Relaxed surfaces of Fe5Ni7 (C2/m)

Miller indices refer to the conventional cell with roughly a = 10.6 Å, b = 3.5 Å, c = 7.2 Å, beta = 90.5°. A slab's termination, or an adsorbate's site, needn't be the most stable one. Unless it was free, the lattice is the bulk crystal's, which may come from another functional.

A (31-2) slab (25 Fe and 35 Ni atoms, net moment 97.9 μB), relaxed in r2SCAN:
60
Lattice="7.4333 0 0 2.5897 8.7403 0 0 0 22.4626" pbc="T T F"
Ni 4.957 0.016 7.138
Fe 7.476 4.426 7.093
Ni 3.806 6.543 7.144
Ni 6.255 6.566 7.134
Ni 5.092 8.732 7.128
Fe 0.022 0.015 7.181
Fe 1.308 2.186 7.229
Ni 3.794 2.169 7.185
Ni 6.24 2.192 7.171
Ni 5.039 4.347 7.167
Fe 2.597 4.36 7.2
Fe 8.747 6.607 7.162
Fe 5.052 5.775 9.109
Fe 6.355 7.976 9.13
Ni 2.548 1.366 9.17
Fe 5.032 1.38 9.186
Ni 7.521 1.399 9.194
Fe 6.319 3.528 9.209
Ni 1.361 3.577 9.197
Ni 3.836 3.578 9.184
Fe 7.605 5.722 9.237
Ni 2.614 5.765 9.176
Ni 8.825 7.939 9.163
Ni 3.883 7.953 9.169
Fe 1.359 0.632 11.196
Ni 3.827 0.576 11.218
Ni 6.32 0.599 11.235
Fe 2.64 2.779 11.231
Ni 5.121 2.788 11.224
Ni 7.591 2.77 11.239
Ni 6.393 4.96 11.228
Ni 8.885 4.982 11.245
Ni 7.651 7.149 11.231
Fe 2.659 7.18 11.178
Fe 3.92 4.927 11.266
Fe 5.21 7.119 11.285
Fe 7.697 8.577 13.225
Ni 1.443 1.981 13.278
Ni 3.919 1.982 13.266
Fe 6.393 2.03 13.254
Ni 2.731 4.192 13.292
Ni 5.192 4.16 13.269
Fe 7.68 4.178 13.277
Ni 3.986 6.346 13.293
Fe 8.947 6.323 13.332
Ni 6.477 6.36 13.3
Ni 5.255 8.534 13.286
Fe 2.817 8.524 13.353
Fe 3.971 3.372 15.233
Fe 2.682 1.199 15.263
Ni 7.674 1.211 15.296
Ni 1.486 3.39 15.278
Ni 6.472 3.367 15.292
Fe 5.257 5.544 15.281
Ni 7.755 5.542 15.324
Ni 2.777 5.567 15.335
Fe 6.555 7.692 15.301
Ni 9.047 7.732 15.329
Ni 4.063 7.756 15.318
Fe 5.236 1.132 15.369

A (31-2) slab with H added as an adsorbate (25 Fe, 1 H and 35 Ni atoms, net moment 98 μB), relaxed in r2SCAN with the first 36 atoms held:
61
Lattice="7.4333 0 0 2.5897 8.7403 0 0 0 22.4626" pbc="T T F"
Fe 7.476 4.426 5.843
Fe 0.022 0.015 5.931
Ni 4.957 0.016 5.888
Ni 3.793 2.169 5.935
Ni 6.24 2.192 5.921
Ni 5.039 4.347 5.917
Fe 2.597 4.36 5.95
Ni 3.806 6.543 5.894
Ni 6.255 6.566 5.884
Fe 8.747 6.607 5.912
Ni 5.092 8.732 5.878
Fe 1.308 2.186 5.979
Ni 2.548 1.366 7.92
Fe 5.032 1.38 7.936
Ni 7.521 1.399 7.944
Ni 1.361 3.577 7.947
Ni 3.836 3.578 7.934
Ni 2.614 5.765 7.926
Fe 5.052 5.775 7.859
Ni 8.825 7.939 7.913
Ni 3.883 7.953 7.919
Fe 6.355 7.976 7.88
Fe 6.319 3.528 7.959
Fe 7.605 5.722 7.987
Fe 1.359 0.632 9.946
Fe 2.659 7.18 9.928
Ni 3.827 0.576 9.968
Ni 6.32 0.599 9.985
Fe 2.64 2.779 9.981
Ni 5.121 2.788 9.974
Ni 7.591 2.77 9.989
Fe 3.92 4.927 10.016
Ni 6.393 4.96 9.978
Ni 8.885 4.982 9.995
Fe 5.21 7.119 10.035
Ni 7.651 7.149 9.981
Ni 1.454 1.977 12.035
Ni 3.923 1.982 12.007
Fe 6.395 2.029 12.009
Ni 2.735 4.188 12.05
Ni 5.185 4.151 12.027
Fe 7.68 4.179 12.023
Ni 3.984 6.345 12.037
Ni 6.477 6.362 12.043
Ni 5.25 8.537 12.041
Fe 7.696 8.585 11.982
Fe 8.946 6.322 12.081
Fe 2.816 8.521 12.106
Fe 2.682 1.205 14.033
Ni 7.67 1.215 14.032
Ni 1.465 3.405 14.023
Fe 3.962 3.382 14.028
Ni 6.487 3.38 14.034
Fe 5.238 5.524 14.031
Fe 6.538 7.677 14.04
Fe 5.228 1.141 14.141
Ni 2.759 5.574 14.076
Ni 7.746 5.555 14.072
Ni 9.033 7.743 14.074
Ni 4.052 7.753 14.072
H 3.95 1.933 15.11

A (31-2) slab with H added as an adsorbate (25 Fe, 1 H and 35 Ni atoms, net moment 97.9 μB), relaxed in r2SCAN with the first 36 atoms held:
61
Lattice="7.4333 0 0 2.5897 8.7403 0 0 0 22.4626" pbc="T T F"
Fe 7.476 4.426 5.843
Fe 0.022 0.015 5.931
Ni 4.957 0.016 5.888
Ni 3.793 2.169 5.935
Ni 6.24 2.192 5.921
Ni 5.039 4.347 5.917
Fe 2.597 4.36 5.95
Ni 3.806 6.543 5.894
Ni 6.255 6.566 5.884
Fe 8.747 6.607 5.912
Ni 5.092 8.732 5.878
Fe 1.308 2.186 5.979
Ni 2.548 1.366 7.92
Fe 5.032 1.38 7.936
Ni 7.521 1.399 7.944
Ni 1.361 3.577 7.947
Ni 3.836 3.578 7.934
Ni 2.614 5.765 7.926
Fe 5.052 5.775 7.859
Ni 8.825 7.939 7.913
Ni 3.883 7.953 7.919
Fe 6.355 7.976 7.88
Fe 6.319 3.528 7.959
Fe 7.605 5.722 7.987
Fe 1.359 0.632 9.946
Fe 2.659 7.18 9.928
Ni 3.827 0.576 9.968
Ni 6.32 0.599 9.985
Fe 2.64 2.779 9.981
Ni 5.121 2.788 9.974
Ni 7.591 2.77 9.989
Fe 3.92 4.927 10.016
Ni 6.393 4.96 9.978
Ni 8.885 4.982 9.995
Fe 5.21 7.119 10.035
Ni 7.651 7.149 9.981
Ni 1.444 1.976 12.037
Ni 3.912 1.979 12.01
Fe 6.379 2.025 12.025
Ni 2.727 4.189 12.04
Ni 5.19 4.16 12.019
Fe 7.674 4.175 12.027
Ni 3.988 6.348 12.034
Ni 5.249 8.535 12.034
Fe 7.697 8.57 11.975
Fe 8.948 6.32 12.078
Ni 6.482 6.371 12.062
Fe 2.816 8.523 12.098
Fe 2.679 1.2 14.036
Ni 7.655 1.206 14.036
Ni 1.479 3.386 14.025
Fe 3.969 3.392 13.973
Fe 5.265 5.569 14.025
Ni 6.466 3.373 14.051
Ni 7.76 5.547 14.071
Ni 2.777 5.566 14.081
Fe 6.544 7.698 14.11
Ni 9.049 7.727 14.064
Ni 4.036 7.751 14.06
Fe 5.217 1.127 14.153
H 3.899 0.444 15.137
